Relaxed structures from a DFT study of Si substituting for Co at the coincidence interface of Si-terminated CoSi2(111) with Ta-terminated WC-type TaN(0001)

They can include metastable forms and reference structures, such as a clean host or a free molecule. Learned potentials proposed many of the starting structures, and made any amorphous part.

A periodic cell (Co34N36Si71Ta48), relaxed in r2SCAN with the first 45 atoms held:
189
Lattice="9.3964 3.255 0 -7.5171 6.51 0 -0.1639 0.9145 26.5371" pbc="T T T"
Si 1.687 0.742 0.128
Si -0.131 4.011 0.103
Si 3.576 4.045 0.129
Si 7.318 3.988 0.099
Si -3.946 4.058 0.101
Si -2.024 7.272 0.135
Si 1.707 7.274 0.096
N 1.868 2.199 21.622
N -0.972 2.737 21.575
N 6.531 3.838 21.599
N 3.727 4.382 21.619
N 0.939 4.903 21.608
N -1.88 5.462 21.583
N -4.708 6.033 21.604
N 5.61 6.568 21.572
N -2.832 8.194 21.626
N 2.803 7.103 21.67
N -0.011 7.632 21.677
N 1.852 9.805 21.669
Ta 0.573 3.221 23.025
Ta 5.259 4.99 23.018
Ta -3.072 6.56 23.031
Ta -2.212 3.837 23.082
Ta 8.086 4.396 23.073
Ta 2.438 5.461 23.113
Ta -0.325 5.97 23.085
Ta -5.94 7.055 23.11
Ta 4.397 7.661 23.074
Ta -1.253 8.77 23.114
Ta 3.425 2.756 23.169
Ta 1.547 8.18 23.328
Si 5.187 3.729 25.204
Si 1.699 3.808 25.207
Si 3.328 7.011 25.234
Si -0.369 7.232 25.238
Si -4.138 7.261 25.209
Si 1.672 10.322 25.232
Si -2.219 3.852 25.54
Co -0.35 2.758 25.626
Co -2.204 6.015 25.647
Co 5.301 6.028 25.629
Co -5.937 5.936 25.697
Co 1.456 6.027 25.702
Co -0.284 9.345 25.703
Co 3.421 2.764 26.134
Si -0.199 1.854 1.566
Si -5.833 5.11 1.578
Si -2.065 5.122 1.576
Si 1.677 5.12 1.581
Si 5.438 5.132 1.568
Si -0.188 8.38 1.583
Si 3.556 1.871 1.787
Co -3.952 4.04 2.34
Co -0.203 4.027 2.333
Co 7.314 4.046 2.334
Co 1.68 7.288 2.341
Co 1.647 0.758 2.37
Co 3.562 4.079 2.373
Co -2.045 7.276 2.377
Si -2.085 2.957 3.139
Si 1.666 2.956 3.135
Si 5.444 2.965 3.139
Si -3.959 6.2 3.148
Si -0.181 6.187 3.142
Si 3.559 6.237 3.145
Si 1.651 9.451 3.137
Si -0.24 4.051 4.643
Si 7.286 4.068 4.647
Si 1.651 0.796 4.668
Si -3.993 4.056 4.655
Si 3.523 4.061 4.67
Si -2.104 7.316 4.676
Si 1.643 7.307 4.654
Co -2.124 2.981 5.434
Co 1.64 2.971 5.409
Co 5.409 2.988 5.423
Co -3.98 6.229 5.437
Co -0.237 6.217 5.428
Co 3.517 6.225 5.433
Co 1.64 9.484 5.417
Si -0.244 1.891 6.17
Si 3.525 1.898 6.171
Si -2.115 5.148 6.223
Si 1.637 5.139 6.196
Si 5.393 5.154 6.214
Si -0.238 8.398 6.166
Si 3.523 8.399 6.159
Si -2.194 3.006 7.71
Si 1.604 2.975 7.676
Si 5.375 3.023 7.703
Si 3.487 6.221 7.717
Si -3.982 6.268 7.721
Si -0.262 6.256 7.708
Si 1.625 9.488 7.694
Co -0.325 1.917 8.479
Co 3.504 1.962 8.467
Co 1.594 5.124 8.515
Co -0.278 8.423 8.461
Co 3.541 8.393 8.45
Co -2.123 5.161 8.579
Co 5.352 5.176 8.561
Si -5.904 7.333 9.091
Si -0.266 4.062 9.156
Si 1.626 7.334 9.168
Si -4.004 4.083 9.325
Si 3.475 4.1 9.323
Si 7.214 4.07 9.26
Si -2.165 7.369 9.268
Si -0.365 1.852 10.704
Si 3.446 1.959 10.71
Si 3.54 8.44 10.697
Si -0.294 8.486 10.666
Si 1.606 5.226 10.761
Si 5.324 5.191 10.82
Si -2.193 5.267 10.805
Co -5.978 7.385 11.309
Co 1.657 7.407 11.425
Co -2.25 7.4 11.637
Co 7.146 3.994 11.753
Co -3.894 4.072 11.83
Co 3.405 4.196 11.815
Si -2.048 2.856 12.146
Si 5.199 3.029 12.154
Si -4.27 6.329 12.221
Si 3.506 6.415 12.198
Si 1.685 9.564 12.222
Si 1.661 2.839 12.278
Si -0.229 4.459 12.34
Si -0.227 6.869 12.347
Ta 5.329 4.949 14.152
Ta 3.455 2.77 14.313
Ta 8.119 4.362 14.321
Ta -5.96 7.12 14.263
Ta 1.563 8.111 14.344
Ta -1.224 8.671 14.325
Ta -2.188 3.872 14.421
Ta 2.495 5.437 14.361
Ta -3.082 6.554 14.417
Ta 4.408 7.667 14.352
Ta 0.601 3.286 14.498
Ta -0.309 5.926 14.537
N 1.894 2.2 15.83
N 6.563 3.838 15.759
N 3.761 4.374 15.771
N -4.699 6.023 15.811
N 5.619 6.554 15.796
N 2.826 7.071 15.818
N -2.805 8.182 15.831
N 1.872 9.787 15.783
N -0.966 2.734 15.872
N 0.955 4.898 15.928
N -1.886 5.459 15.923
N 0.008 7.627 15.867
Ta 5.317 4.917 17.223
Ta 3.448 2.747 17.26
Ta 0.623 3.279 17.314
Ta -2.208 3.826 17.293
Ta 8.132 4.368 17.258
Ta 2.51 5.462 17.285
Ta -0.314 6.006 17.338
Ta -3.143 6.553 17.289
Ta -5.959 7.085 17.255
Ta 4.374 7.633 17.262
Ta 1.564 8.175 17.28
Ta -1.256 8.721 17.267
N 1.88 2.197 18.727
N -0.957 2.736 18.729
N 6.562 3.835 18.705
N 3.752 4.376 18.713
N 0.942 4.918 18.747
N -1.891 5.463 18.742
N -4.715 6.008 18.719
N 5.618 6.545 18.708
N 2.807 7.095 18.738
N -0.002 7.644 18.749
N -2.826 8.185 18.727
N 1.868 9.797 18.729
Ta 5.305 4.921 20.15
Ta 3.433 2.753 20.186
Ta 0.617 3.287 20.174
Ta -2.21 3.835 20.166
Ta 8.123 4.368 20.173
Ta 2.497 5.468 20.193
Ta -0.317 6.009 20.198
Ta -3.146 6.556 20.171
Ta -5.969 7.09 20.185
Ta 4.365 7.643 20.174
Ta 1.553 8.179 20.233
Ta -1.266 8.72 20.189

A periodic cell (Co34N36Si71Ta48), relaxed in r2SCAN with the first 45 atoms held:
189
Lattice="9.3964 3.255 0 -7.5171 6.51 0 -0.1639 0.9145 26.5371" pbc="T T T"
Si 1.687 0.742 0.128
Si -0.131 4.011 0.103
Si 3.576 4.045 0.129
Si 7.318 3.988 0.099
Si -3.946 4.058 0.101
Si -2.024 7.272 0.135
Si 1.707 7.274 0.096
N 1.868 2.199 21.622
N -0.972 2.737 21.575
N 6.531 3.838 21.599
N 3.727 4.382 21.619
N 0.939 4.903 21.608
N -1.88 5.462 21.583
N -4.708 6.033 21.604
N 5.61 6.568 21.572
N -2.832 8.194 21.626
N 2.803 7.103 21.67
N -0.011 7.632 21.677
N 1.852 9.805 21.669
Ta 0.573 3.221 23.025
Ta 5.259 4.99 23.018
Ta -3.072 6.56 23.031
Ta -2.212 3.837 23.082
Ta 8.086 4.396 23.073
Ta 2.438 5.461 23.113
Ta -0.325 5.97 23.085
Ta -5.94 7.055 23.11
Ta 4.397 7.661 23.074
Ta -1.253 8.77 23.114
Ta 3.425 2.756 23.169
Ta 1.547 8.18 23.328
Si 5.187 3.729 25.204
Si 1.699 3.808 25.207
Si 3.328 7.011 25.234
Si -0.369 7.232 25.238
Si -4.138 7.261 25.209
Si 1.672 10.322 25.232
Si -2.219 3.852 25.54
Co -0.35 2.758 25.626
Co -2.204 6.015 25.647
Co 5.301 6.028 25.629
Co -5.937 5.936 25.697
Co 1.456 6.027 25.702
Co -0.284 9.345 25.703
Co 3.421 2.764 26.134
Si -0.166 1.809 1.565
Si -5.797 5.065 1.578
Si -2.026 5.075 1.573
Si 1.713 5.074 1.582
Si 5.476 5.08 1.567
Si -0.149 8.333 1.584
Si 3.603 1.804 1.789
Co -3.907 3.982 2.333
Co -0.158 3.972 2.337
Co 7.358 3.99 2.337
Co 1.726 7.234 2.344
Co 1.684 0.705 2.37
Co 3.605 4.015 2.371
Co -1.996 7.22 2.376
Si -2.033 2.892 3.134
Si 1.716 2.89 3.137
Si 5.498 2.897 3.147
Si -3.909 6.135 3.132
Si -0.129 6.125 3.146
Si 3.614 6.17 3.133
Si 1.699 9.387 3.147
Si -3.893 3.94 4.643
Si -0.139 3.934 4.649
Si 3.632 3.928 4.673
Si 7.38 3.942 4.65
Si -5.787 7.178 4.667
Si -2.004 7.188 4.672
Si 1.744 7.181 4.656
Co 1.746 2.837 5.416
Co 5.522 2.845 5.434
Co -2.022 2.856 5.426
Co -3.891 6.105 5.406
Co -0.129 6.094 5.435
Co 3.637 6.095 5.419
Co 1.728 9.34 5.438
Si -0.141 1.756 6.155
Si 3.632 1.759 6.171
Si -2.012 5.014 6.197
Si 1.756 5.005 6.168
Si 5.516 5.01 6.212
Si -0.129 8.251 6.226
Si 3.63 8.261 6.164
Si -2.015 2.824 7.715
Si 1.745 2.792 7.693
Si 5.561 2.831 7.705
Si -0.103 6.039 7.712
Si 3.667 6.034 7.704
Si -3.882 6.074 7.674
Si 1.762 9.264 7.723
Co -0.165 1.679 8.45
Co 3.68 1.752 8.469
Co -2.019 5.002 8.525
Co 1.782 4.958 8.463
Co 3.689 8.181 8.461
Co 5.54 4.965 8.556
Co -0.122 8.189 8.575
Si -5.751 7.133 9.087
Si -0.117 3.86 9.177
Si -2.01 7.145 9.153
Si 7.393 3.842 9.319
Si -3.847 3.863 9.32
Si 3.658 3.894 9.266
Si 1.811 7.113 9.251
Si -0.125 1.604 10.697
Si 3.623 1.761 10.697
Si 1.831 4.892 10.673
Si 3.706 8.17 10.704
Si -1.949 4.873 10.76
Si 5.561 4.929 10.817
Si 0.001 8.15 10.799
Co -5.693 7.103 11.307
Co -0.085 3.754 11.441
Co 1.878 7.126 11.608
Co 7.311 3.688 11.816
Co -3.737 3.809 11.812
Co 3.612 3.925 11.769
Si 5.352 2.695 12.135
Si -1.851 2.608 12.201
Si 1.765 2.627 12.222
Si 3.746 6.091 12.153
Si 1.928 9.393 12.225
Si 0.373 5.707 12.302
Si -4.089 5.992 12.296
Si -1.748 6.821 12.36
Ta 5.324 4.939 14.148
Ta 3.422 2.82 14.323
Ta 0.54 3.365 14.344
Ta 8.134 4.378 14.348
Ta 2.43 5.501 14.315
Ta -5.942 7.13 14.262
Ta 4.372 7.657 14.318
Ta -2.238 3.897 14.372
Ta 1.524 8.165 14.405
Ta -1.254 8.731 14.419
Ta -0.41 6.069 14.53
Ta -3.149 6.608 14.513
N 1.846 2.251 15.78
N -0.987 2.776 15.817
N 6.563 3.875 15.795
N 3.741 4.416 15.755
N -4.741 6.025 15.835
N 5.602 6.574 15.775
N 2.788 7.104 15.828
N 1.865 9.818 15.808
N 0.907 4.946 15.86
N -1.932 5.487 15.932
N -0.024 7.667 15.92
N -2.843 8.233 15.881
Ta 5.296 4.946 17.222
Ta 3.416 2.782 17.26
Ta 0.6 3.312 17.263
Ta -2.225 3.85 17.278
Ta 8.12 4.401 17.261
Ta 2.483 5.484 17.263
Ta -0.338 6.027 17.336
Ta -3.169 6.577 17.32
Ta -5.981 7.116 17.255
Ta 4.35 7.65 17.26
Ta 1.546 8.2 17.301
Ta -1.279 8.752 17.303
N 1.857 2.222 18.716
N -0.967 2.76 18.716
N 6.55 3.86 18.712
N 3.733 4.397 18.709
N 0.926 4.932 18.731
N -1.905 5.475 18.744
N -4.735 6.022 18.724
N 5.605 6.562 18.705
N 2.794 7.108 18.738
N -2.846 8.206 18.741
N 1.857 9.818 18.734
N -0.016 7.657 18.762
Ta 5.296 4.931 20.15
Ta 3.422 2.764 20.186
Ta 0.608 3.298 20.162
Ta -2.217 3.843 20.162
Ta 8.116 4.381 20.173
Ta 2.487 5.476 20.187
Ta -0.323 6.016 20.198
Ta -3.155 6.564 20.177
Ta -5.977 7.101 20.185
Ta 4.357 7.651 20.175
Ta 1.546 8.187 20.238
Ta -1.274 8.729 20.198

A periodic cell (Co34N36Si71Ta48), relaxed in r2SCAN with the first 45 atoms held:
189
Lattice="9.3964 3.255 0 -7.5171 6.51 0 -0.1639 0.9145 26.5371" pbc="T T T"
Si 1.687 0.742 0.128
Si -0.131 4.011 0.103
Si 3.576 4.045 0.129
Si 7.318 3.988 0.099
Si -3.946 4.058 0.101
Si -2.024 7.272 0.135
Si 1.707 7.274 0.096
N 1.868 2.199 21.622
N -0.972 2.737 21.575
N 6.531 3.838 21.599
N 3.727 4.382 21.619
N 0.939 4.903 21.608
N -1.88 5.462 21.583
N -4.708 6.033 21.604
N 5.61 6.568 21.572
N -2.832 8.194 21.626
N 2.803 7.103 21.67
N -0.011 7.632 21.677
N 1.852 9.805 21.669
Ta 0.573 3.221 23.025
Ta 5.259 4.99 23.018
Ta -3.072 6.56 23.031
Ta -2.212 3.837 23.082
Ta 8.086 4.396 23.073
Ta 2.438 5.461 23.113
Ta -0.325 5.97 23.085
Ta -5.94 7.055 23.11
Ta 4.397 7.661 23.074
Ta -1.253 8.77 23.114
Ta 3.425 2.756 23.169
Ta 1.547 8.18 23.328
Si 5.187 3.729 25.204
Si 1.699 3.808 25.207
Si 3.328 7.011 25.234
Si -0.369 7.232 25.238
Si -4.138 7.261 25.209
Si 1.672 10.322 25.232
Si -2.219 3.852 25.54
Co -0.35 2.758 25.626
Co -2.204 6.015 25.647
Co 5.301 6.028 25.629
Co -5.937 5.936 25.697
Co 1.456 6.027 25.702
Co -0.284 9.345 25.703
Co 3.421 2.764 26.134
Si -0.223 1.803 1.564
Si -2.086 5.069 1.574
Si 1.657 5.064 1.586
Si 5.414 5.076 1.57
Si -0.207 8.326 1.584
Si 3.541 8.314 1.579
Si 3.525 1.796 1.787
Co -3.98 3.975 2.336
Co -0.228 3.964 2.338
Co 7.284 3.982 2.333
Co 1.657 7.223 2.338
Co 1.612 0.697 2.372
Co 3.535 4.004 2.374
Co -2.07 7.213 2.376
Si -2.118 2.881 3.126
Si 1.633 2.882 3.147
Si 5.413 2.886 3.145
Si -3.992 6.127 3.134
Si -0.21 6.116 3.142
Si 3.527 6.158 3.14
Si 1.616 9.376 3.132
Si -4.052 3.919 4.648
Si -0.294 3.918 4.649
Si 7.231 3.92 4.645
Si 3.476 3.914 4.677
Si -5.938 7.18 4.668
Si -2.159 7.171 4.673
Si 1.595 7.166 4.65
Co -2.188 2.825 5.416
Co 1.577 2.839 5.437
Co 5.361 2.826 5.434
Co -4.06 6.09 5.41
Co -0.285 6.077 5.43
Co 3.462 6.073 5.431
Co 1.575 9.331 5.407
Si -0.313 1.737 6.161
Si 3.461 1.746 6.162
Si -2.184 4.992 6.154
Si 1.572 4.99 6.224
Si 5.332 4.981 6.21
Si -0.297 8.237 6.203
Si 3.457 8.248 6.157
Si -2.264 2.765 7.703
Si 1.487 2.804 7.722
Si 5.314 2.779 7.717
Si -0.367 6.025 7.711
Si 3.419 5.984 7.705
Si -4.105 6.062 7.685
Si 1.543 9.282 7.675
Co -2.254 4.93 8.448
Co -0.419 1.666 8.461
Co 3.396 1.747 8.453
Co -0.315 8.189 8.529
Co 3.429 8.153 8.452
Co 5.269 4.918 8.557
Co 1.505 4.965 8.578
Si -6.002 7.111 9.083
Si 1.548 7.119 9.145
Si -0.399 3.823 9.249
Si -2.26 7.116 9.184
Si 7.125 3.821 9.321
Si 3.367 3.871 9.329
Si 5.278 7.078 9.252
Si -2.35 4.87 10.645
Si -0.445 1.605 10.709
Si 3.281 1.707 10.7
Si 3.432 8.119 10.687
Si 1.396 4.848 10.809
Si 5.22 4.872 10.82
Si -0.485 8.136 10.764
Co -6.088 7.004 11.302
Co -2.415 7.098 11.452
Co -0.45 3.719 11.591
Co 7.021 3.688 11.816
Co 3.268 3.957 11.822
Co 5.325 7.035 11.764
Si 3.373 6.159 12.145
Si 1.49 2.519 12.218
Si -2.251 2.569 12.156
Si 5.037 2.695 12.189
Si -4.314 6.028 12.219
Si 1.022 6.899 12.345
Si 1.558 9.376 12.289
Si -1.061 5.685 12.37
Ta 5.324 4.95 14.137
Ta 3.433 2.794 14.341
Ta -2.146 3.92 14.33
Ta 8.139 4.407 14.325
Ta -5.949 7.112 14.253
Ta 4.437 7.663 14.319
Ta 0.607 3.363 14.419
Ta 2.499 5.489 14.41
Ta -3.05 6.614 14.352
Ta -1.2 8.751 14.365
Ta -0.215 6.087 14.541
Ta 1.609 8.195 14.5
N 1.88 2.235 15.804
N -0.941 2.788 15.833
N 6.589 3.873 15.774
N 3.775 4.394 15.787
N -4.67 6.043 15.781
N 5.652 6.571 15.755
N -2.793 8.228 15.819
N 1.891 9.852 15.833
N 0.966 4.946 15.921
N -1.86 5.507 15.866
N 2.855 7.108 15.876
N 0.03 7.692 15.936
Ta 5.332 4.947 17.22
Ta 3.454 2.774 17.26
Ta 0.633 3.312 17.288
Ta -2.19 3.861 17.258
Ta 8.148 4.41 17.261
Ta 2.525 5.487 17.3
Ta -0.304 6.035 17.34
Ta -3.126 6.58 17.266
Ta -5.94 7.118 17.253
Ta 4.4 7.66 17.257
Ta 1.584 8.209 17.332
Ta -1.248 8.753 17.286
N 1.884 2.219 18.721
N -0.947 2.764 18.718
N 6.572 3.861 18.709
N 3.763 4.393 18.715
N 0.947 4.935 18.746
N -1.884 5.481 18.729
N -4.7 6.028 18.712
N 5.634 6.567 18.7
N -2.82 8.202 18.726
N 1.88 9.828 18.74
N 2.824 7.113 18.751
N 0.004 7.663 18.765
Ta 5.311 4.933 20.149
Ta 3.437 2.763 20.186
Ta 0.621 3.298 20.168
Ta -2.204 3.846 20.156
Ta 8.128 4.382 20.174
Ta 2.501 5.477 20.197
Ta -0.313 6.018 20.199
Ta -3.14 6.566 20.165
Ta -5.961 7.103 20.184
Ta 4.374 7.654 20.174
Ta 1.559 8.19 20.245
Ta -1.263 8.731 20.194

A periodic cell (Co34N36Si71Ta48), relaxed in r2SCAN with the first 45 atoms held:
189
Lattice="9.3964 3.255 0 -7.5171 6.51 0 -0.1639 0.9145 26.5371" pbc="T T T"
Si 1.687 0.742 0.128
Si -0.131 4.011 0.103
Si 3.576 4.045 0.129
Si 7.318 3.988 0.099
Si -3.946 4.058 0.101
Si -2.024 7.272 0.135
Si 1.707 7.274 0.096
N 1.868 2.199 21.622
N -0.972 2.737 21.575
N 6.531 3.838 21.599
N 3.727 4.382 21.619
N 0.939 4.903 21.608
N -1.88 5.462 21.583
N -4.708 6.033 21.604
N 5.61 6.568 21.572
N -2.832 8.194 21.626
N 2.803 7.103 21.67
N -0.011 7.632 21.677
N 1.852 9.805 21.669
Ta 0.573 3.221 23.025
Ta 5.259 4.99 23.018
Ta -3.072 6.56 23.031
Ta -2.212 3.837 23.082
Ta 8.086 4.396 23.073
Ta 2.438 5.461 23.113
Ta -0.325 5.97 23.085
Ta -5.94 7.055 23.11
Ta 4.397 7.661 23.074
Ta -1.253 8.77 23.114
Ta 3.425 2.756 23.169
Ta 1.547 8.18 23.328
Si 5.187 3.729 25.204
Si 1.699 3.808 25.207
Si 3.328 7.011 25.234
Si -0.369 7.232 25.238
Si -4.138 7.261 25.209
Si 1.672 10.322 25.232
Si -2.219 3.852 25.54
Co -0.35 2.758 25.626
Co -2.204 6.015 25.647
Co 5.301 6.028 25.629
Co -5.937 5.936 25.697
Co 1.456 6.027 25.702
Co -0.284 9.345 25.703
Co 3.421 2.764 26.134
Si -0.176 1.886 1.566
Si -5.811 5.142 1.578
Si -2.038 5.152 1.574
Si 1.7 5.152 1.578
Si 5.46 5.163 1.563
Si -0.166 8.413 1.579
Si 3.594 1.908 1.786
Co -3.922 4.079 2.33
Co -0.172 4.065 2.339
Co 7.339 4.086 2.332
Co 1.703 7.327 2.337
Co 1.679 0.799 2.364
Co 3.589 4.113 2.369
Co -2.012 7.312 2.379
Si -2.052 3.004 3.136
Si 1.701 3 3.137
Si 5.478 3.008 3.142
Si -3.923 6.245 3.14
Si -0.148 6.231 3.148
Si 3.591 6.28 3.121
Si 1.679 9.498 3.126
Si -3.928 4.141 4.636
Si 7.338 4.155 4.642
Si 1.694 7.383 4.645
Si 1.712 0.879 4.66
Si -0.172 4.131 4.65
Si 3.586 4.136 4.662
Si -2.041 7.402 4.676
Co -2.061 3.077 5.432
Co 1.714 3.05 5.418
Co 5.47 3.079 5.429
Co -3.913 6.321 5.425
Co -0.176 6.301 5.445
Co 3.584 6.306 5.391
Co 1.693 9.572 5.401
Si -0.179 1.985 6.148
Si -5.814 5.23 6.086
Si 3.599 1.991 6.194
Si -2.049 5.243 6.238
Si 1.712 5.229 6.177
Si 5.463 5.254 6.202
Si -0.177 8.49 6.174
Si -2.075 3.139 7.71
Si 1.73 3.118 7.698
Si 5.47 3.16 7.708
Si -0.179 6.348 7.733
Si -3.88 6.413 7.698
Si 3.568 6.359 7.659
Si 1.666 9.651 7.68
Co -5.796 5.308 8.333
Co -0.202 2.095 8.448
Co 3.637 2.077 8.52
Co 1.723 5.263 8.491
Co 5.435 5.335 8.539
Co -0.213 8.54 8.475
Co -2.062 5.293 8.617
Si 1.705 0.964 9.063
Si -3.975 4.24 9.147
Si 1.72 7.479 9.099
Si 7.332 4.224 9.208
Si -0.142 4.242 9.332
Si 3.587 4.229 9.324
Si -2.049 7.48 9.339
Si -0.126 2.06 10.646
Si -5.768 5.364 10.561
Si 1.751 5.347 10.748
Si -0.18 8.608 10.724
Si 3.632 2.103 10.773
Si 5.454 5.34 10.796
Si -1.923 5.393 10.843
Co -5.815 7.489 11.294
Co 1.822 7.597 11.319
Co 7.326 4.221 11.527
Co 3.589 4.311 11.817
Co -0.043 4.405 11.847
Co -2.085 7.458 11.887
Si 1.757 3.037 12.199
Si 5.441 3.175 12.185
Si -3.572 4.127 12.191
Si -4.171 6.495 12.216
Si 3.558 6.541 12.197
Si 0.074 6.701 12.194
Si 1.774 9.706 12.206
Si -1.475 2.826 12.438
Ta 3.45 2.736 14.275
Ta 5.315 4.864 14.283
Ta 2.477 5.399 14.307
Ta -5.958 7.1 14.267
Ta 1.573 8.084 14.297
Ta 0.538 3.266 14.416
Ta 8.114 4.314 14.378
Ta 4.393 7.61 14.4
Ta -1.225 8.635 14.368
Ta -2.25 3.836 14.496
Ta -0.38 5.926 14.457
Ta -3.098 6.511 14.454
N 1.873 2.193 15.791
N 6.537 3.8 15.815
N 3.742 4.346 15.771
N -4.72 6.001 15.837
N 2.804 7.04 15.808
N -2.816 8.156 15.836
N 1.871 9.761 15.792
N -0.974 2.701 15.877
N 0.918 4.88 15.869
N -1.913 5.437 15.936
N 5.598 6.515 15.873
N 0.004 7.591 15.851
Ta 3.428 2.73 17.251
Ta 0.612 3.264 17.286
Ta -2.218 3.806 17.319
Ta 8.125 4.345 17.276
Ta 5.3 4.894 17.258
Ta 2.488 5.439 17.265
Ta -0.323 5.984 17.311
Ta -3.158 6.537 17.304
Ta -5.971 7.071 17.254
Ta 4.357 7.613 17.283
Ta 1.553 8.152 17.272
Ta -1.266 8.697 17.279
N 1.868 2.188 18.72
N -0.958 2.723 18.732
N 6.555 3.817 18.72
N 3.735 4.361 18.715
N 0.931 4.906 18.732
N -1.894 5.452 18.744
N -4.727 5.997 18.727
N 5.607 6.532 18.727
N 2.793 7.078 18.736
N -0.008 7.624 18.745
N -2.838 8.174 18.729
N 1.862 9.781 18.732
Ta 3.426 2.746 20.185
Ta 0.613 3.281 20.168
Ta -2.213 3.828 20.172
Ta 8.12 4.361 20.178
Ta 5.298 4.912 20.159
Ta 2.489 5.46 20.187
Ta -0.32 6.001 20.193
Ta -3.15 6.55 20.174
Ta -5.974 7.085 20.185
Ta 4.358 7.636 20.18
Ta 1.548 8.17 20.231
Ta -1.27 8.711 20.192

A periodic cell (Co34N36Si71Ta48), relaxed in r2SCAN with the first 45 atoms held:
189
Lattice="9.3964 3.255 0 -7.5171 6.51 0 -0.1639 0.9145 26.5371" pbc="T T T"
Si 1.687 0.742 0.128
Si -0.131 4.011 0.103
Si 3.576 4.045 0.129
Si 7.318 3.988 0.099
Si -3.946 4.058 0.101
Si -2.024 7.272 0.135
Si 1.707 7.274 0.096
N 1.868 2.199 21.622
N -0.972 2.737 21.575
N 6.531 3.838 21.599
N 3.727 4.382 21.619
N 0.939 4.903 21.608
N -1.88 5.462 21.583
N -4.708 6.033 21.604
N 5.61 6.568 21.572
N -2.832 8.194 21.626
N 2.803 7.103 21.67
N -0.011 7.632 21.677
N 1.852 9.805 21.669
Ta 0.573 3.221 23.025
Ta 5.259 4.99 23.018
Ta -3.072 6.56 23.031
Ta -2.212 3.837 23.082
Ta 8.086 4.396 23.073
Ta 2.438 5.461 23.113
Ta -0.325 5.97 23.085
Ta -5.94 7.055 23.11
Ta 4.397 7.661 23.074
Ta -1.253 8.77 23.114
Ta 3.425 2.756 23.169
Ta 1.547 8.18 23.328
Si 5.187 3.729 25.204
Si 1.699 3.808 25.207
Si 3.328 7.011 25.234
Si -0.369 7.232 25.238
Si -4.138 7.261 25.209
Si 1.672 10.322 25.232
Si -2.219 3.852 25.54
Co -0.35 2.758 25.626
Co -2.204 6.015 25.647
Co 5.301 6.028 25.629
Co -5.937 5.936 25.697
Co 1.456 6.027 25.702
Co -0.284 9.345 25.703
Co 3.421 2.764 26.134
Si -0.241 1.818 1.563
Si -2.11 5.082 1.574
Si 1.636 5.082 1.584
Si 5.397 5.09 1.567
Si -0.228 8.343 1.582
Si 3.521 8.326 1.578
Si 3.496 1.813 1.788
Co -4.004 3.988 2.338
Co -0.256 3.983 2.339
Co 7.267 4.002 2.331
Co 1.629 7.242 2.344
Co 1.588 0.708 2.371
Co 3.51 4.024 2.365
Co -2.097 7.228 2.372
Si -2.145 2.901 3.135
Si 1.603 2.902 3.132
Si 5.388 2.909 3.123
Si -4.02 6.141 3.135
Si -0.242 6.135 3.143
Si 3.497 6.177 3.137
Si 1.588 9.396 3.14
Si 7.185 3.965 4.64
Si -4.105 3.953 4.65
Si -0.356 3.956 4.654
Si 3.41 3.958 4.66
Si -5.989 7.209 4.663
Si -2.212 7.211 4.67
Si 1.537 7.209 4.659
Co -2.248 2.867 5.435
Co 1.513 2.869 5.409
Co 5.302 2.885 5.396
Co -4.108 6.12 5.414
Co -0.351 6.116 5.438
Co 3.402 6.111 5.425
Co 1.524 9.376 5.422
Si 3.407 1.786 6.104
Si -0.376 1.778 6.176
Si -2.243 5.029 6.194
Si 1.509 5.029 6.207
Si 5.266 5.033 6.213
Si -0.361 8.288 6.173
Si 3.399 8.281 6.157
Si -2.357 2.842 7.723
Si 5.222 2.846 7.664
Si 1.392 2.85 7.681
Si -4.186 6.065 7.692
Si -0.429 6.096 7.729
Si 3.322 6.072 7.702
Si 1.437 9.353 7.701
Co 3.305 1.772 8.363
Co -0.504 1.77 8.5
Co -2.318 4.991 8.515
Co 1.435 4.987 8.55
Co 3.308 8.205 8.457
Co -0.445 8.281 8.474
Co 5.167 4.978 8.566
Si 3.296 3.883 9.146
Si -6.091 7.161 9.055
Si -2.348 7.187 9.168
Si -0.473 3.912 9.312
Si 7.051 3.903 9.298
Si 1.395 7.181 9.272
Si 5.187 7.163 9.275
Si 3.207 1.722 10.576
Si -0.531 1.742 10.745
Si 3.256 8.25 10.666
Si -0.533 8.272 10.722
Si -2.396 4.985 10.771
Si 1.273 5.045 10.758
Si 5.15 4.986 10.817
Co -6.138 7.136 11.277
Co -2.527 7.239 11.444
Co 5.221 7.111 11.699
Co 1.253 7.174 11.65
Co 6.952 3.831 11.786
Co -0.448 3.937 11.84
Si 3.102 4.215 12.148
Si -0.761 6.191 12.085
Si 1.388 2.524 12.25
Si -2.315 2.703 12.187
Si 4.996 2.816 12.154
Si -4.399 6.09 12.223
Si 1.476 9.421 12.214
Si 3.219 6.62 12.416
Ta 5.392 4.978 14.233
Ta 8.149 4.401 14.309
Ta -3.039 6.619 14.342
Ta -5.949 7.119 14.251
Ta -1.193 8.726 14.311
Ta 3.475 2.808 14.356
Ta -2.14 3.931 14.369
Ta -0.221 6.006 14.448
Ta 4.469 7.686 14.401
Ta 1.632 8.132 14.4
Ta 0.623 3.369 14.453
Ta 2.541 5.458 14.477
N 1.895 2.225 15.821
N -0.928 2.78 15.841
N 6.604 3.861 15.768
N 3.801 4.39 15.844
N -4.661 6.057 15.801
N 5.677 6.561 15.812
N -2.774 8.217 15.814
N 1.896 9.821 15.793
N 0.981 4.93 15.931
N -1.842 5.511 15.867
N 2.871 7.115 15.876
N 0.042 7.661 15.871
Ta 5.348 4.938 17.247
Ta 3.468 2.766 17.271
Ta 0.643 3.301 17.3
Ta -2.176 3.856 17.272
Ta 8.161 4.395 17.253
Ta 2.534 5.483 17.319
Ta -0.292 6.032 17.312
Ta -3.113 6.576 17.267
Ta -5.935 7.111 17.251
Ta 4.409 7.659 17.279
Ta 1.588 8.2 17.298
Ta -1.231 8.741 17.265
N 1.893 2.212 18.726
N -0.939 2.755 18.721
N 6.584 3.85 18.709
N 3.77 4.386 18.729
N 0.951 4.934 18.746
N -1.871 5.481 18.727
N -4.693 6.028 18.717
N 5.644 6.563 18.713
N 0.012 7.656 18.749
N -2.807 8.196 18.724
N 1.885 9.818 18.731
N 2.826 7.114 18.752
Ta 3.442 2.759 20.189
Ta 0.625 3.296 20.171
Ta -2.198 3.845 20.16
Ta 8.133 4.378 20.172
Ta 5.317 4.929 20.156
Ta 2.504 5.476 20.2
Ta -0.309 6.017 20.193
Ta -3.135 6.564 20.165
Ta -5.959 7.1 20.184
Ta 4.377 7.654 20.178
Ta 1.561 8.188 20.237
Ta -1.256 8.727 20.188
